Relaxed surfaces of Cs5Na4Te4 (I4/mmm)

Miller indices refer to the conventional cell with roughly a = 5.3 Å, c = 39.9 Å. A slab's termination, or an adsorbate's site, needn't be the most stable one. Unless it was free, the lattice is the bulk crystal's, which may come from another functional.

A (001) slab (5 Cs, 4 Na and 4 Te atoms), relaxed in r2SCAN+rVV10 with the first 6 atoms held:
13
Lattice="5.3128 0 0 0 5.3128 0 0 0 33.4059" pbc="T T F"
Na 2.656 0 13.952
Na 0 2.656 13.952
Te 2.656 2.656 15.638
Cs 0 0 16.853
Cs 2.656 2.656 19.505
Te 0 0 20.72
Cs 0 0 8.146
Cs 2.656 2.656 11.14
Te 0 0 12.237
Na 2.656 0 22.402
Na 0 2.656 22.402
Te 2.656 2.656 24.103
Cs 0 0 25.269

A (105) slab (15 Cs, 12 Na and 12 Te atoms, net moment 0.1 μB), relaxed in r2SCAN+rVV10 with the first 15 atoms held:
39
Lattice="5.3128 0 0 -2.6564 23.99 0 0 0 29.2807" pbc="T T F"
Cs 2.656 10.893 12.242
Cs 2.656 21.049 12.614
Cs 0 7.214 12.986
Cs 0 17.12 13.192
Na 0 3.327 13.592
Na 0 13.309 13.849
Te 2.656 4.732 14.526
Te 2.656 14.73 14.793
Te 0 0.436 14.86
Te 0 10.434 15.127
Na 2.656 1.857 15.804
Na 2.656 11.839 16.061
Cs 0 22.036 16.461
Cs 2.656 7.952 16.666
Cs 2.656 18.107 17.038
Cs 0 0.981 7.843
Cs 0 19.911 8.64
Cs 0 10.229 8.734
Na 0 6.21 9.277
Na 0 16.095 9.581
Te 2.656 7.751 9.913
Te 2.656 17.724 10.271
Te 0 3.44 10.507
Te 0 13.334 10.744
Na 2.656 4.839 11.253
Na 2.656 14.705 11.535
Cs 2.656 1.052 12.015
Cs 0 4.311 17.357
Cs 0 14.043 17.863
Na 0 0.497 18.143
Na 0 10.311 18.432
Te 2.656 1.855 18.875
Te 2.656 11.665 19.083
Te 2.656 21.48 19.433
Te 0 7.343 19.707
Na 0 23.128 20.105
Na 2.656 8.985 20.385
Cs 2.656 4.969 20.948
Cs 0 19.274 20.882

A (103) slab (15 Cs, 12 Na and 12 Te atoms, net moment 0.8 μB), relaxed in r2SCAN+rVV10 with the first 15 atoms held:
39
Lattice="5.3128 0 0 -2.6564 21.5086 0 0 0 30.5188" pbc="T T F"
Na 0 20.955 12.459
Na 0 8.283 13.125
Cs 0 2.141 13.534
Te 2.656 9.868 13.757
Cs 0 17.361 13.886
Na 2.656 19.971 14.927
Te 0 5.733 14.967
Cs 2.656 13.635 15.259
Te 2.656 0.028 15.552
Na 2.656 7.299 15.592
Cs 0 9.909 16.633
Te 2.656 17.402 16.762
Cs 2.656 3.62 16.984
Na 0 18.986 17.394
Na 0 6.315 18.059
Cs 2.656 14.237 6.946
Na 0 9.671 8.173
Cs 0 4.064 8.621
Te 2.656 11.144 8.578
Cs 0 18.304 9.41
Na 0 0.397 10.152
Te 0 7.317 10.207
Te 2.656 1.907 10.42
Na 2.656 8.846 10.545
Cs 0 11.782 11.317
Te 2.656 19.409 11.856
Cs 2.656 5.411 12.147
Cs 0 0.35 18.372
Te 2.656 7.86 18.663
Cs 0 15.487 19.201
Na 2.656 18.424 19.974
Te 0 3.854 20.099
Te 0 19.953 20.312
Na 2.656 5.364 20.366
Cs 0 8.965 21.109
Cs 2.656 1.697 21.898
Te 2.656 16.126 21.94
Na 0 17.599 22.346
Cs 2.656 13.032 23.573

A (001) slab (10 Cs, 8 Na and 8 Te atoms), relaxed in r2SCAN+rVV10:
26
Lattice="5.3128 0 0 0 10.6255 0 0 0 36.3578" pbc="T T F"
Cs 0 10.624 8.267
Cs 2.656 2.802 11.068
Cs 2.656 7.822 11.062
Te 0 10.622 12.146
Te 0 5.315 12.357
Na 0 2.622 13.949
Na 2.656 10.621 13.88
Na 2.656 5.316 14.024
Na 0 8.003 13.957
Te 2.656 2.619 15.625
Te 2.656 8.005 15.645
Cs 0 5.31 16.831
Cs 0 0.002 16.877
Cs 2.656 2.654 19.481
Cs 2.656 7.972 19.527
Te 0 0.037 20.733
Te 0 5.277 20.713
Na 0 7.966 22.334
Na 2.656 0.034 22.409
Na 2.656 5.279 22.401
Na 0 2.661 22.478
Te 2.656 7.967 24.001
Te 2.656 2.66 24.212
Cs 0 5.46 25.296
Cs 0 10.48 25.29
Cs 2.656 2.658 28.091

A (101) slab (10 Cs, 8 Na and 8 Te atoms, net moment 0.6 μB), relaxed in r2SCAN+rVV10 with the first 12 atoms held:
26
Lattice="5.3128 0 0 -2.6564 20.1537 0 0 0 26.1347" pbc="T T F"
Te 0 3.32 10.969
Na 2.656 5.011 11.194
Cs 0 7.887 11.576
Te 0 11.72 12.086
Na 2.656 13.392 12.308
Cs 0 16.177 12.678
Cs 2.656 1.876 13.456
Na 0 4.661 13.827
Te 2.656 6.332 14.049
Cs 2.656 10.166 14.559
Na 0 13.042 14.941
Te 2.656 14.733 15.166
Cs 2.656 2.832 8.273
Na 0 5.754 8.736
Te 2.656 7.027 8.883
Cs 2.656 10.822 9.369
Na 0 14.012 9.773
Cs 2.656 18.969 9.765
Te 2.656 15.27 9.925
Te 0 2.783 16.21
Na 2.656 4.041 16.362
Cs 2.656 19.237 16.369
Cs 0 7.23 16.765
Te 0 11.026 17.252
Na 2.656 12.299 17.399
Cs 0 15.221 17.861

A (110) slab (15 Cs, 12 Na and 12 Te atoms, net moment 0.9 μB), relaxed in r2SCAN+rVV10:
39
Lattice="7.5134 0 0 -3.7567 19.9778 0 0 0 27.6501" pbc="T T F"
Na 1.867 5.753 8.521
Na 1.889 14.225 8.521
Cs 0 0 9.618
Cs 3.97 3 10.107
Te 0.161 3.947 10.099
Te 3.684 7.476 10.088
Cs -0.101 8.685 10.128
Cs 3.858 11.293 10.128
Te 0.073 12.502 10.088
Te 3.596 16.031 10.099
Cs -0.213 16.977 10.107
Na 5.694 5.753 11.866
Na -1.937 14.225 11.866
Na 1.913 5.739 12.01
Na 1.844 14.239 12.01
Cs 3.757 0 13.825
Cs 0.083 2.884 13.825
Te 3.861 4.049 13.825
Te -0.021 7.455 13.825
Cs 3.736 8.63 13.825
Cs 0.021 11.348 13.825
Te 3.778 12.522 13.825
Te -0.104 15.929 13.825
Cs 3.674 17.094 13.825
Na 1.913 5.739 15.64
Na 1.844 14.239 15.64
Na 5.694 5.753 15.784
Na -1.937 14.225 15.784
Cs 3.97 3 17.543
Cs -0.101 8.685 17.522
Cs 3.858 11.293 17.522
Cs -0.213 16.977 17.543
Te 0.161 3.947 17.551
Te 3.684 7.476 17.562
Te 0.073 12.502 17.562
Te 3.596 16.031 17.551
Cs 0 0 18.032
Na 1.867 5.753 19.129
Na 1.889 14.225 19.129

A (114) slab (15 Cs, 12 Na and 12 Te atoms, net moment 0.9 μB), relaxed in r2SCAN+rVV10 with the first 13 atoms held:
39
Lattice="7.5134 0 0 3.7567 21.344 0 0 0 26.268" pbc="T T F"
Te 7.513 10.936 11.706
Cs 3.757 11.969 12.095
Te 3.757 1.682 12.24
Cs 7.513 2.819 12.667
Na 1.878 8.678 12.864
Na 5.635 8.678 12.864
Cs 7.513 14.732 13.134
Na 5.635 20.786 13.404
Na 9.392 20.786 13.404
Cs 3.757 5.301 13.601
Te 7.513 6.438 14.028
Cs 3.757 17.495 14.173
Te 7.513 18.528 14.562
Cs 7.513 13.359 8.32
Te 3.757 12.464 8.39
Te 7.513 3.156 8.927
Cs 3.757 4.259 8.907
Cs 3.757 16.191 9.218
Na 2.1 10.178 9.462
Na 5.414 10.178 9.462
Na 1.658 0.906 10.012
Na 5.856 0.906 10.012
Cs 7.513 6.635 10.126
Te 3.757 7.795 10.507
Cs 7.513 18.777 10.717
Te 3.757 19.847 11.029
Te 3.757 9.617 15.239
Cs 7.513 10.686 15.551
Te 7.513 0.325 15.761
Cs 3.757 1.485 16.142
Na 2.099 7.214 16.256
Na 5.415 7.214 16.256
Na 5.414 19.286 16.806
Na 9.613 19.286 16.806
Cs 3.757 13.273 17.05
Te 3.757 4.964 17.341
Cs 7.513 3.86 17.361
Cs 7.513 16.105 17.948
Te 3.757 17 17.878

A (101) slab (10 Cs, 8 Na and 8 Te atoms, net moment 0.6 μB), relaxed in r2SCAN+rVV10 with the first 9 atoms held:
26
Lattice="5.3128 0 0 -2.6564 20.1537 0 0 0 26.5304" pbc="T T F"
Cs 2.656 1.876 11.972
Na 0 4.661 12.342
Te 2.656 6.332 12.564
Cs 2.656 10.166 13.074
Na 0 13.042 13.456
Te 2.656 14.733 13.681
Cs 2.656 18.753 14.216
Te 0 2.62 14.75
Na 2.656 4.311 14.975
Na 0 14.106 8.302
Cs 2.656 19.46 8.458
Te 2.656 15.643 8.678
Te 0 3.264 9.583
Na 2.656 4.584 9.677
Cs 0 7.899 10.119
Na 2.656 13.252 10.627
Te 0 11.635 10.73
Cs 0 16.27 11.278
Cs 0 7.348 15.227
Na 2.656 12.584 15.844
Te 0 11.152 16.159
Cs 0 15.527 16.437
Cs 2.656 1.308 17.236
Na 0 4.444 17.454
Te 2.656 5.743 17.658
Cs 2.656 9.371 18.35

A (213) slab (25 Cs, 20 Na and 20 Te atoms, net moment 2.6 μB), relaxed in r2SCAN+rVV10 with the first 21 atoms held:
65
Lattice="11.8797 0 0 -1.188 20.2932 0 0 0 27.7598" pbc="T T F"
Cs 1.188 4.366 12.192
Te 8.316 17.552 12.253
Cs 4.752 10.197 12.358
Na 2.376 15.873 12.553
Na 10.692 7.341 12.868
Cs 8.316 13.017 13.062
Te 4.752 5.662 13.168
Cs 0 18.848 13.229
Te 8.316 9.21 13.741
Na 5.94 16.082 13.722
Cs 4.752 1.669 13.88
Na 2.376 7.55 14.038
Te 0 14.422 14.018
Cs 8.316 4.784 14.531
Te 3.564 17.969 14.592
Cs 0 10.615 14.697
Na 9.504 16.29 14.892
Na 5.94 7.758 15.207
Cs 3.564 13.434 15.401
Te 0 6.079 15.507
Cs 7.128 19.265 15.568
Cs -0.52 15.64 7.172
Cs 6.103 12.091 8.27
Cs 2.596 0.669 8.444
Na 8.122 6.55 8.403
Te 2.368 4.304 8.747
Na 3.401 15.405 9.002
Te 6.092 8.482 9.156
Na 0.212 6.278 9.397
Te 9.502 13.486 9.43
Cs 5.809 3.992 9.92
Te 1.248 17.341 9.948
Na 3.521 6.99 10.043
Cs 9.567 9.798 10.141
Na 7.34 15.397 10.318
Te 9.472 5.256 10.73
Cs 1.133 12.503 10.722
Cs 9.744 1.239 11.001
Cs 4.78 18.485 11.027
Na 10.712 15.754 11.265
Te 1.174 8.679 11.364
Te 4.755 14.076 11.504
Na 7.097 7.163 11.732
Na 1.219 16.469 16.027
Te 3.561 9.555 16.256
Te 7.142 14.952 16.396
Na 9.483 7.878 16.494
Cs 3.535 5.147 16.733
Cs 11.64 2.099 16.759
Cs 7.183 11.129 17.038
Te 10.724 18.376 17.03
Na 0.975 8.235 17.442
Cs 10.628 13.833 17.619
Na 4.795 16.642 17.717
Te 7.068 6.29 17.812
Cs 2.507 19.639 17.84
Te 10.694 10.145 18.33
Na 8.103 17.353 18.362
Te 2.224 15.149 18.604
Na 4.915 8.226 18.758
Te 5.948 19.327 19.013
Cs 6.908 2.669 19.316
Na 0.194 17.081 19.357
Cs 2.212 11.54 19.49
Cs 8.836 7.991 20.587

A (112) slab (15 Cs, 12 Na and 12 Te atoms, net moment 0.9 μB), relaxed in r2SCAN+rVV10 with the first 17 atoms held:
39
Lattice="7.5134 0 0 0 20.328 0 0 0 27.4559" pbc="T T F"
Na 1.878 5.315 11.882
Na 5.635 5.315 11.882
Te 3.757 15.648 11.914
Cs 0 16.733 12.118
Cs 3.757 19.634 12.663
Cs 0 2.207 13.209
Te 3.757 3.292 13.413
Na 1.878 13.624 13.444
Na 5.635 13.624 13.444
Te 0 6.625 14.04
Cs 3.757 7.82 14.264
Cs 0 10.426 14.754
Te 3.757 11.62 14.979
Na 1.878 4.621 15.574
Na 5.635 4.621 15.574
Te 0 14.953 15.606
Cs 3.757 16.038 15.81
Cs 3.786 17.448 8.177
Te 0.019 16.569 8.381
Na 1.857 5.975 8.477
Cs 0.093 0.095 8.614
Cs 3.949 2.982 9.55
Te 0.115 3.944 9.715
Na 1.66 14.505 9.843
Na 5.859 14.509 9.838
Te 3.656 7.369 10.377
Cs 7.346 8.486 10.612
Cs 3.71 11.076 11.115
Te 7.499 12.315 11.266
Cs 0.082 18.91 16.791
Cs 3.947 1.594 16.889
Na 1.637 12.754 17.046
Na 5.845 12.765 17.044
Te 0.117 2.51 17.063
Te 3.661 5.926 17.719
Cs 7.342 7.062 17.936
Te 7.478 10.735 18.498
Cs 3.693 9.632 18.682
Na 1.827 3.97 18.973
